Relaxed point defects in Y2S9Sc6Hf3 (Cm)

Each is one defect in a periodic cell, named by the atoms that it adds and removes. Nearby atoms may have rearranged, and its site needn't be the most stable one. Unless it was free, the lattice is the bulk crystal's, which may come from another functional.

One interstitial He atom (HeHf9S27Sc18Y6), relaxed in r2SCAN with the lattice free:
61
Lattice="-9.4157 5.4361 0.0004 0 -10.8723 0 13.6005 -16.3084 11.9522" pbc="T T T"
He 0.03 -10.872 0.055
S -5.206 -9.071 1.746
S -2.068 -7.239 1.742
S -5.189 -5.436 1.74
S 1.09 -5.436 1.743
S -2.068 -3.633 1.742
S -5.206 -1.802 1.746
S 1.085 -12.697 1.761
S -2.077 -10.872 1.758
S 1.085 -9.047 1.761
Sc 2.115 -10.872 3.288
Sc -1.01 -9.068 3.287
Sc -4.148 -7.239 3.287
Sc 2.134 -7.232 3.296
Sc -1.025 -5.436 3.285
Sc -4.148 -3.633 3.287
Sc 2.134 -3.641 3.296
Sc -1.01 -1.804 3.287
Sc -4.173 0 3.296
S 3.174 -12.679 4.769
S 0.027 -10.872 4.783
S -3.104 -9.064 4.768
S 3.174 -9.066 4.769
S 0.032 -7.244 4.766
S -3.111 -5.436 4.785
S 3.167 -5.436 4.798
S 0.032 -3.629 4.766
S -3.104 -1.809 4.768
Hf 4.221 -14.492 6.254
Hf 1.077 -12.686 6.251
Hf -2.061 -10.872 6.266
Hf 4.218 -10.872 6.268
Hf 1.077 -9.059 6.251
Hf 4.221 -7.253 6.254
Hf -2.059 -7.25 6.254
Hf 1.071 -5.436 6.262
Hf -2.059 -3.623 6.254
Sc 8.396 -21.745 8.71
Sc 5.27 -19.919 8.717
Sc 2.125 -18.125 8.71
Sc 8.407 -18.134 8.715
Sc 5.25 -16.308 8.718
Sc 2.125 -14.492 8.71
Sc 8.407 -14.483 8.715
Sc 5.27 -12.698 8.717
Sc 2.108 -10.872 8.715
S 9.455 -23.541 10.291
S 6.316 -21.745 10.276
S 3.164 -19.924 10.272
S 9.455 -19.948 10.291
S 6.317 -18.105 10.294
S 3.151 -16.308 10.293
S 9.428 -16.308 10.294
S 6.317 -14.511 10.294
S 3.164 -12.692 10.272
Y 10.488 -25.367 11.938
Y 7.358 -23.558 11.939
Y 7.358 -19.931 11.939
Y 4.215 -18.116 11.939
Y 10.488 -18.122 11.938
Y 4.215 -14.501 11.939
